Relaxed crystal structures

SrEu2BN3 (P4/mmm), relaxed in r2SCAN:
{"group": "P4/mmm", "cell": {"a": 3.797, "c": 8.091}, "sites": [["Sr", "1a", 0, 0, 0], ["Eu", "2h", 0.5, 0.5, 0.2878], ["B", "1b", 0, 0, 0.5], ["N", "1c", 0.5, 0.5, 0], ["N", "2g", 0, 0, 0.3324]]}

SrEuGe2 (Amm2), relaxed in r2SCAN:
{"group": "Amm2", "cell": {"a": 4.127, "b": 4.736, "c": 11.289}, "sites": [["Sr", "2a", 0, 0, 0.138], ["Eu", "2b", 0.5, 0, 0.8634], ["Ge", "2a", 0, 0, 0.4258], ["Ge", "2b", 0.5, 0, 0.5681]]}

SrEuRu4Ge4 (P4/mmm), relaxed in r2SCAN:
{"group": "P4/mmm", "cell": {"a": 4.301, "c": 10.229}, "sites": [["Sr", "1a", 0, 0, 0], ["Eu", "1d", 0.5, 0.5, 0.5], ["Ru", "4i", 0, 0.5, 0.2549], ["Ge", "2g", 0, 0, 0.3653], ["Ge", "2h", 0.5, 0.5, 0.1447]]}

SrEuRu4P4 (P4/mmm), relaxed in r2SCAN:
{"group": "P4/mmm", "cell": {"a": 4.028, "c": 11.062}, "sites": [["Sr", "1a", 0, 0, 0], ["Eu", "1d", 0.5, 0.5, 0.5], ["Ru", "4i", 0, 0.5, 0.2565], ["P", "2g", 0, 0, 0.3581], ["P", "2h", 0.5, 0.5, 0.1533]]}

SrEuRh4P4 (P4/mmm), relaxed in r2SCAN:
{"group": "P4/mmm", "cell": {"a": 3.96, "c": 11.027}, "sites": [["Sr", "1a", 0, 0, 0], ["Eu", "1d", 0.5, 0.5, 0.5], ["Rh", "4i", 0, 0.5, 0.2667], ["P", "2g", 0, 0, 0.3913], ["P", "2h", 0.5, 0.5, 0.1539]]}

SrEuRh4As4 (P4/mmm), relaxed in r2SCAN:
{"group": "P4/mmm", "cell": {"a": 4.03, "c": 11.994}, "sites": [["Sr", "1a", 0, 0, 0], ["Eu", "1d", 0.5, 0.5, 0.5], ["Rh", "4i", 0, 0.5, 0.2548], ["As", "2g", 0, 0, 0.3716], ["As", "2h", 0.5, 0.5, 0.1398]]}

SrEuOs4P4 (P4/mmm), relaxed in r2SCAN:
{"group": "P4/mmm", "cell": {"a": 4.055, "c": 11.092}, "sites": [["Sr", "1a", 0, 0, 0], ["Eu", "1d", 0.5, 0.5, 0.5], ["Os", "4i", 0, 0.5, 0.2564], ["P", "2g", 0, 0, 0.3582], ["P", "2h", 0.5, 0.5, 0.1526]]}

SrEuNi4P4 (P4/mmm), relaxed in r2SCAN:
{"group": "P4/mmm", "cell": {"a": 3.899, "c": 10.375}, "sites": [["Sr", "1a", 0, 0, 0], ["Eu", "1d", 0.5, 0.5, 0.5], ["Ni", "4i", 0, 0.5, 0.2687], ["P", "2g", 0, 0, 0.3806], ["P", "2h", 0.5, 0.5, 0.1636]]}

SrEuCo4P4 (P4/mmm), relaxed in r2SCAN:
{"group": "P4/mmm", "cell": {"a": 3.778, "c": 11.179}, "sites": [["Sr", "1a", 0, 0, 0], ["Eu", "1d", 0.5, 0.5, 0.5], ["Co", "4i", 0, 0.5, 0.2576], ["P", "2g", 0, 0, 0.3572], ["P", "2h", 0.5, 0.5, 0.1581]]}

SrEuFe4P4 (P4/mmm), relaxed in r2SCAN:
{"group": "P4/mmm", "cell": {"a": 3.828, "c": 11.683}, "sites": [["Sr", "1a", 0, 0, 0], ["Eu", "1d", 0.5, 0.5, 0.5], ["Fe", "4i", 0, 0.5, 0.2566], ["P", "2g", 0, 0, 0.3618], ["P", "2h", 0.5, 0.5, 0.1507]]}

SrEuRu4As4 (P4/mmm), relaxed in r2SCAN:
{"group": "P4/mmm", "cell": {"a": 4.171, "c": 11.135}, "sites": [["Sr", "1a", 0, 0, 0], ["Eu", "1d", 0.5, 0.5, 0.5], ["Ru", "4i", 0, 0.5, 0.2567], ["As", "2g", 0, 0, 0.3647], ["As", "2h", 0.5, 0.5, 0.1462]]}
